Relaxed structures from a DFT study of an N vacancy near the interface of Al2O3 on GaN(0001)

They can include metastable forms and reference structures, such as a clean host or a free molecule. Learned potentials proposed many of the starting structures, and made any amorphous part.

A periodic cell (Al104Ga150H8N149O158, charge -1), relaxed in HSE06:
569
Lattice="11.037 11.47 0 -11.92 11.47 0 -0.3313 -0.3754 23.6772" pbc="T T T"
N -3.605 5.506 0.049
N 0.808 10.078 0.047
N -4.038 16.963 0.026
N 0.36 21.566 0.043
N 2.53 4.024 0.096
N 4.786 6.255 0.117
N 6.983 8.562 0.134
N 3.935 9.4 0.14
N -3.168 13.923 0.118
N 8.321 13.942 0.121
N 2.093 15.475 0.078
N -0.951 16.247 0.124
N 0.352 1.702 0.21
N -0.497 4.804 0.15
N 1.715 7.073 0.235
N -4.505 8.559 0.16
N -7.569 9.374 0.193
N -5.373 11.646 0.243
N 6.12 11.664 0.225
N -0.095 13.145 0.208
N 4.313 17.743 0.177
N -1.406 7.837 0.307
N -2.308 10.888 0.291
N 9.17 10.898 0.279
N 1.25 18.535 0.259
N -1.861 19.302 0.287
Ga 3.533 7.591 0.736
Ga 2.559 10.627 0.737
Ga -6.753 12.96 0.683
Ga 4.729 12.96 0.676
Ga -9.751 13.689 0.731
Ga 1.725 13.663 0.708
Ga -4.555 15.21 0.673
Ga 6.926 15.216 0.682
Ga -7.597 15.951 0.746
Ga -5.343 18.225 0.749
Ga -0.984 3.028 0.791
Ga -1.889 6.012 0.821
Ga -4.914 6.756 0.781
Ga -5.802 9.832 0.836
Ga 5.691 9.844 0.804
Ga -8.927 10.64 0.753
Ga -0.494 11.32 0.822
Ga -1.432 14.47 0.778
Ga 3.876 15.944 0.756
Ga 0.794 16.713 0.805
Ga -2.328 17.471 0.798
Ga 3.046 19.052 0.827
Ga -0.09 19.833 0.837
Ga -0.943 22.821 0.805
Ga 1.251 5.283 0.851
Ga 0.381 8.341 0.875
Ga -2.776 9.082 0.896
Ga 8.701 9.09 0.879
Ga -3.608 12.197 0.861
Ga 7.878 12.215 0.854
N 3.579 7.608 2.622
N 2.119 2.242 2.7
N -0.962 2.997 2.734
N 4.313 4.501 2.706
N -4.949 6.792 2.738
N 5.694 9.883 2.735
N -8.933 10.643 2.717
N 2.545 10.62 2.699
N 10.966 11.392 2.745
N -6.731 12.922 2.67
N 4.747 12.916 2.664
N 1.675 13.669 2.677
N -1.407 14.431 2.729
N -4.516 15.199 2.673
N 6.956 15.204 2.68
N 3.867 15.964 2.717
N 0.796 16.734 2.745
N -2.284 17.482 2.747
N -5.337 18.262 2.703
N 1.254 5.339 2.794
N -1.868 6.019 2.762
N 0.408 8.286 2.812
N -2.743 9.084 2.814
N 8.747 9.101 2.799
N -5.826 9.86 2.77
N -0.506 11.346 2.764
N -3.623 12.157 2.786
N 7.867 12.18 2.778
N 2.998 19.044 2.762
N -0.077 19.81 2.77
Ga 4.809 6.286 3.317
Ga 3.913 9.377 3.33
Ga 2.993 12.395 3.344
Ga -6.281 14.7 3.335
Ga 5.2 14.687 3.337
Ga 0.361 1.72 3.374
Ga 2.542 4.037 3.406
Ga -0.514 4.781 3.412
Ga -3.637 5.504 3.371
Ga -1.393 7.796 3.411
Ga -4.514 8.571 3.414
Ga 6.976 8.576 3.387
Ga -7.609 9.37 3.378
Ga 0.816 10.062 3.443
Ga -2.29 10.873 3.412
Ga 9.191 10.895 3.4
Ga -5.41 11.662 3.374
Ga 6.086 11.67 3.364
Ga -8.49 12.435 3.356
Ga -0.079 13.144 3.369
Ga -3.189 13.952 3.374
Ga 8.299 13.972 3.38
Ga 2.111 15.441 3.365
Ga -0.966 16.21 3.389
Ga -4.058 16.969 3.355
Ga 4.321 17.748 3.364
Ga 1.235 18.517 3.397
Ga -1.85 19.274 3.387
Ga 0.359 21.595 3.406
Ga 1.889 7.114 3.52
N 0.341 1.703 5.329
N -0.613 4.721 5.348
N -3.677 5.504 5.32
N 4.81 6.283 5.269
N -1.498 7.791 5.346
N 6.983 8.591 5.33
N -7.631 9.373 5.329
N 3.904 9.39 5.28
N 9.189 10.884 5.347
N -5.414 11.661 5.323
N 6.08 11.655 5.312
N 2.964 12.38 5.302
N -8.52 12.451 5.315
N -0.097 13.113 5.327
N -3.188 13.937 5.329
N 8.279 13.931 5.334
N -6.298 14.709 5.294
N 5.181 14.682 5.296
N 2.089 15.439 5.323
N -0.973 16.199 5.342
N -4.056 16.983 5.305
N 4.296 17.76 5.316
N 1.216 18.509 5.344
N -1.851 19.271 5.337
N 0.339 21.582 5.349
N 2.461 4.109 5.365
N -4.544 8.591 5.354
N 0.779 9.956 5.387
N -2.303 10.871 5.357
Ga 3.344 7.543 5.681
Ga 4.28 4.534 5.916
Ga 6.54 6.799 5.934
Ga 5.641 9.865 5.944
Ga 4.728 12.898 5.942
Ga -4.526 15.213 5.944
Ga 3.861 15.963 5.928
Ga -0.087 -0.073 5.997
Ga 2.078 2.281 5.983
Ga -0.991 2.957 5.99
Ga -1.916 6.009 5.974
Ga -4.972 6.796 5.956
Ga -2.759 9.087 5.984
Ga 8.752 9.091 5.966
Ga -5.861 9.879 5.962
Ga 2.529 10.578 5.961
Ga -8.947 10.66 5.977
Ga -0.514 11.305 5.998
Ga -3.635 12.148 5.964
Ga 7.84 12.147 5.963
Ga -6.746 12.935 5.95
Ga 1.655 13.648 5.974
Ga -1.41 14.406 5.976
Ga 6.943 15.195 5.957
Ga 0.781 16.722 5.988
Ga -2.302 17.484 5.962
Ga 2.979 19.046 5.954
Ga -0.097 19.794 5.987
Ga 1.051 5.482 6.079
Ga 0.315 8.044 6.072
N 3.357 7.552 7.761
N 2.082 2.202 7.944
N -4.085 3.731 7.909
N 4.295 4.51 7.864
N -1.902 6.013 7.935
N -4.959 6.813 7.903
N 6.525 6.814 7.88
N -8.065 7.576 7.904
N -2.74 9.088 7.937
N -5.864 9.886 7.91
N 5.615 9.869 7.893
N -8.958 10.635 7.926
N 2.514 10.62 7.914
N -3.638 12.139 7.918
N 7.834 12.129 7.918
N -6.756 12.926 7.898
N 4.718 12.912 7.891
N 1.645 13.663 7.936
N -1.41 14.418 7.938
N -4.517 15.211 7.895
N 3.857 15.978 7.873
N -2.321 17.488 7.913
N -0.102 19.783 7.941
N -3.162 20.558 7.918
N -0.085 -0.094 7.954
N -0.985 2.941 7.955
N 0.302 8.32 8.028
N -0.529 11.368 7.954
N 0.766 16.727 7.96
N 1.18 5.229 8.063
Ga 4.722 6.319 8.425
Ga -2.762 2.441 8.545
Ga -6.728 6.297 8.492
Ga -4.523 8.617 8.52
Ga 6.966 8.613 8.498
Ga 3.831 9.322 8.476
Ga -7.63 9.368 8.539
Ga 6.049 11.658 8.546
Ga -3.195 13.924 8.532
Ga -6.301 14.715 8.495
Ga 5.174 14.694 8.504
Ga 2.117 15.44 8.54
Ga -4.095 17 8.544
Ga 0.336 1.673 8.635
Ga 2.555 3.977 8.552
Ga -0.611 4.736 8.612
Ga -3.661 5.522 8.565
Ga 1.648 7.048 8.572
Ga -1.449 7.78 8.613
Ga -10.699 10.085 8.611
Ga 0.774 10.078 8.619
Ga -2.297 10.874 8.579
Ga 9.183 10.877 8.574
Ga -5.421 11.677 8.552
Ga -8.511 12.409 8.581
Ga 2.969 12.384 8.574
Ga -0.105 13.13 8.621
Ga -1.026 16.214 8.572
Ga 1.224 18.524 8.573
Ga -1.864 19.256 8.577
N -6.713 6.318 10.417
N 4.761 6.328 10.369
N 6.979 8.668 10.432
N 3.835 9.359 10.44
N -6.298 14.73 10.424
N 5.173 14.721 10.432
N -2.757 2.447 10.484
N 2.595 3.971 10.521
N -3.688 5.53 10.531
N -4.508 8.669 10.454
N -7.639 9.378 10.481
N -2.274 10.886 10.53
N 9.206 10.884 10.524
N -5.444 11.722 10.501
N 6.025 11.713 10.496
N -8.532 12.398 10.54
N 2.945 12.39 10.534
N -3.19 13.931 10.47
N 2.146 15.443 10.503
N -1.055 16.214 10.549
N -4.119 17.006 10.51
N -1.86 19.222 10.533
N 0.334 1.635 10.637
N -0.634 4.738 10.586
N 1.687 7.027 10.572
N -1.437 7.747 10.567
N -10.686 10.017 10.578
N 0.792 10.022 10.591
N -0.109 13.105 10.622
N 1.246 18.497 10.559
Ga 1.208 5.212 10.994
Ga 6.491 6.874 11.04
Ga 5.607 9.912 11.033
Ga -4.54 15.192 11.042
Ga 0.771 16.684 11
Ga -4.104 3.713 11.051
Ga 4.367 4.567 11.053
Ga -4.984 6.873 11.075
Ga -8.001 7.59 11.084
Ga 3.474 7.582 11.073
Ga -2.723 9.112 11.1
Ga 8.761 9.107 11.081
Ga -5.862 9.928 11.06
Ga -1.455 14.399 11.135
Ga 3.921 16.024 11.072
Ga 2.114 2.217 11.211
Ga -1.023 2.921 11.154
Ga 0.325 8.234 11.246
Ga -8.951 10.618 11.206
Ga 2.532 10.603 11.195
Ga -3.65 12.148 11.163
Ga 7.818 12.132 11.166
Ga -6.782 12.998 11.159
Ga 4.688 12.988 11.165
Ga 1.669 13.678 11.192
Ga -0.113 19.705 11.246
Ga -1.968 6.016 11.29
Ga -12 11.268 11.293
Ga -0.52 11.27 11.296
Ga -2.399 17.491 11.261
H -3.611 12.124 12.704
H 7.846 12.083 12.707
O 1.086 5.028 12.837
O -4.904 7.399 12.839
O 6.579 7.386 12.811
O 0.648 16.499 12.833
O -7.6 7.519 12.886
O 3.881 7.499 12.875
O -2.416 8.974 12.933
O -6.157 10.007 12.878
O 5.312 9.982 12.855
O -7.116 13.396 12.94
O 4.334 13.421 12.939
O -4.61 14.846 12.869
O 6.863 14.843 12.877
O -7.164 16.244 12.908
O 4.312 16.252 12.923
O -2.849 20.427 12.912
O 1.391 13.926 13.034
O 1.831 2.458 13.056
O -1.096 2.999 13.093
O -0.255 10.714 13.098
O -8.93 10.842 13.095
O 2.555 10.838 13.091
O -1.53 14.477 13.075
O -2.891 17.606 13.129
O -0.694 22.171 13.091
O -2.467 6.14 13.151
O 0.215 7.857 13.17
O -0.22 19.321 13.159
Al -3.787 19.139 13.645
Al -3.346 7.681 13.667
Al -6.325 14.776 13.735
Al 5.153 14.78 13.745
Al 0.5 3.59 13.789
Al -6.19 8.398 13.806
Al 5.291 8.372 13.787
Al 0.067 15.054 13.781
Al -2.768 2.91 13.892
Al 4.021 6.066 13.908
Al 0.828 6.378 13.933
Al -7.32 10.91 13.939
Al 4.163 10.878 13.931
Al -3.202 14.377 13.877
Al 3.588 17.555 13.913
Al 0.391 17.847 13.935
Al -0.912 9.209 14.066
Al -1.356 20.667 14.06
Al -10.356 11.131 14.303
Al 1.126 11.145 14.301
Al -9.093 13.875 14.542
Al 2.405 13.87 14.511
O -3.271 12.808 14.749
O 8.208 12.803 14.747
O -0.3 5.241 14.829
O 2.421 6.204 14.757
O 6.966 8.616 14.837
O -0.734 16.711 14.828
O 1.985 17.673 14.753
Al -2.151 5.748 14.925
O -4.514 8.629 14.858
Al -2.584 17.213 14.909
O 5.084 6.857 15.045
O -7.229 9.435 14.976
O 4.255 9.411 14.968
O -6.39 11.945 15.017
O 5.084 11.936 14.998
O -7.808 15.064 15
O 3.68 15.054 15.007
O -6.402 6.876 15.063
O -1.841 7.633 15.112
O -2.277 19.098 15.1
O 0.414 0.781 15.168
O -2.514 4.027 15.188
O 0.711 9.64 15.237
O 9.441 10.246 15.202
O -2.031 10.256 15.22
O -8.878 12.221 15.226
O 2.596 12.226 15.224
O -0.027 12.264 15.167
O 6.211 14.447 15.224
O -5.276 14.453 15.224
O -2.955 15.497 15.171
O 0.266 21.092 15.234
O 0.918 14.618 15.344
O 1.338 3.148 15.367
Al -1.776 11.983 15.362
Al 9.698 11.97 15.358
Al -4.9 12.649 15.587
Al 6.575 12.639 15.576
O -3.963 5.946 15.673
O -4.395 17.415 15.66
Al -3.509 9.642 15.939
Al 7.962 9.634 15.922
Al -4.98 7.332 16.125
Al 6.497 7.322 16.112
Al -4.02 4.222 16.297
Al -4.457 15.695 16.286
Al 2.414 6.485 16.508
O -4.221 11.095 16.549
O 7.257 11.089 16.537
Al -7.42 12.313 16.502
Al 4.052 12.312 16.492
Al 1.985 17.966 16.502
Al 0.617 1.961 16.633
Al -0.172 5.051 16.629
Al 0.187 13.453 16.626
Al -0.597 16.548 16.628
Al -7.407 9.165 16.664
Al 4.064 9.151 16.656
Al -7.564 15.431 16.729
Al 3.902 15.427 16.733
O -1.154 1.426 16.836
O -8.887 8.22 16.842
O 2.573 8.216 16.841
O -1.593 12.932 16.827
O 0.751 6.46 16.921
Al 0.977 9.12 16.891
O 0.309 17.983 16.889
Al 0.531 20.555 16.887
O -1.755 5.829 16.959
Al -1.86 7.613 17.027
O -2.189 17.3 16.955
Al -2.307 19.084 17.019
O -3.508 8.283 17.085
O 7.965 8.278 17.071
O -5.766 12.906 17.205
O 5.707 12.897 17.191
O 5.32 8.046 17.342
O -8.1 13.839 17.287
O 3.381 13.836 17.302
O 3.247 5.221 17.412
O -6.15 8.063 17.356
O -0.704 8.9 17.441
O 3.974 10.75 17.448
O -5.991 15.986 17.381
O 5.479 15.984 17.379
O 2.792 16.69 17.411
O -1.157 20.374 17.436
O -0.046 3.537 17.508
O -7.499 10.758 17.466
O -0.43 15.039 17.499
O -2.971 3.821 17.778
O -3.405 15.29 17.764
Al -1.897 2.468 18.017
Al -2.362 13.925 18.025
Al -4.769 11.83 18.071
Al 6.718 11.835 18.058
O -10.416 12.856 18.11
O 1.044 12.868 18.116
O -9.93 9.85 18.473
O 1.556 9.865 18.474
Al -2.412 5.361 18.699
O 8.062 12.659 18.741
Al -2.848 16.827 18.69
O -3.42 12.648 18.752
O -1.778 7.222 18.999
Al -8.618 13.797 18.975
Al 2.894 13.809 18.999
O -2.219 18.687 18.995
Al -6.406 7.69 19.072
Al 5.075 7.683 19.064
Al -1.202 9.308 19.124
Al -1.641 20.782 19.118
O 5.912 10.799 19.233
Al -10.385 11.449 19.205
Al 1.09 11.462 19.206
Al -6.02 16.105 19.215
Al 5.461 16.119 19.206
O 2.128 3.68 19.33
Al 4.091 10.663 19.343
O -5.569 10.797 19.254
O -0.629 11.023 19.32
O -1.069 22.496 19.32
Al 0.307 3.477 19.392
O -0.762 4.969 19.436
Al 2.93 5.32 19.369
O -6.824 6.021 19.418
O 4.654 6.016 19.43
O -7.734 8.822 19.43
O 3.749 8.821 19.418
O -2.792 10.121 19.366
O 8.688 10.126 19.355
Al -7.388 10.66 19.364
Al -0.119 14.936 19.37
O 1.709 15.153 19.353
O -1.2 16.431 19.436
Al 2.493 16.8 19.376
O -0.915 2.201 19.508
O 1.683 6.65 19.463
O -1.358 13.674 19.495
O 1.236 18.119 19.459
Al 1.942 8.454 19.646
O -8.531 12.078 19.599
O 2.95 12.083 19.587
O -3.933 5.21 19.714
Al -2.056 11.975 19.684
Al 9.419 11.979 19.678
O -7.114 14.74 19.675
O 4.388 14.753 19.687
O -4.368 16.671 19.701
Al 1.498 19.922 19.655
Al -0.192 6.669 19.811
Al -0.637 18.135 19.811
O 6.505 8.106 19.926
Al -4.362 9.696 19.88
Al 7.117 9.698 19.86
O -4.984 8.108 19.951
O 0.117 8.501 20.078
O -0.329 19.97 20.081
O -10.336 11.191 21.141
O 1.146 11.197 21.14
O 0.545 3.64 21.315
O 3.057 5.127 21.289
O -7.507 10.631 21.328
O 3.988 10.643 21.296
O 0.107 15.097 21.303
O 2.616 16.611 21.305
O -2.594 12.101 21.416
O 8.88 12.106 21.411
O -5.179 13.563 21.35
O 6.313 13.592 21.359
O -9.44 8.656 21.473
O 2.049 8.668 21.457
O 2.974 13.761 21.541
O -6.093 16.235 21.5
O 5.375 16.262 21.541
O -2.494 3.874 21.601
O -0.689 6.321 21.556
O -4.226 9.763 21.647
O 7.251 9.764 21.627
O -8.52 13.76 21.556
Al -6.674 14.41 21.563
Al 4.816 14.429 21.576
O -2.943 15.32 21.582
Al -4.298 16.597 21.647
O -1.136 17.781 21.551
Al -3.862 5.14 21.666
O -3.444 6.932 21.738
O 4.842 7.649 21.72
O -1.438 9.266 21.748
Al -8.761 11.934 21.691
Al 2.729 11.933 21.677
O -3.89 18.391 21.716
O -1.886 20.734 21.743
O -6.646 7.652 21.753
Al 0.488 9.598 21.776
Al 0.038 21.069 21.774
Al 2.24 3.653 21.888
Al -0.851 4.532 21.95
Al 4.5 5.894 21.939
Al -4.838 8.075 21.903
Al 6.644 8.073 21.88
Al -3.568 13.603 21.91
Al 7.925 13.62 21.915
Al 1.804 15.118 21.865
Al -1.3 15.982 21.919
Al -7.815 9.012 22.016
Al 3.681 9.023 21.973
Al 4.043 17.375 21.995
Al 8.772 10.482 22.139
Al -2.283 18.994 22.14
Al -1.832 7.531 22.16
Al -2.7 10.479 22.151
H 0.005 1.312 22.868
H 1.332 6.708 22.896
H -5.667 11.241 22.902
H 5.825 11.27 22.883
H -0.451 12.74 22.867
H 0.916 18.186 22.919
N 2.662 11.99 23.649
N -6.651 14.338 23.649
N -8.825 11.996 23.665
N 4.828 14.346 23.656
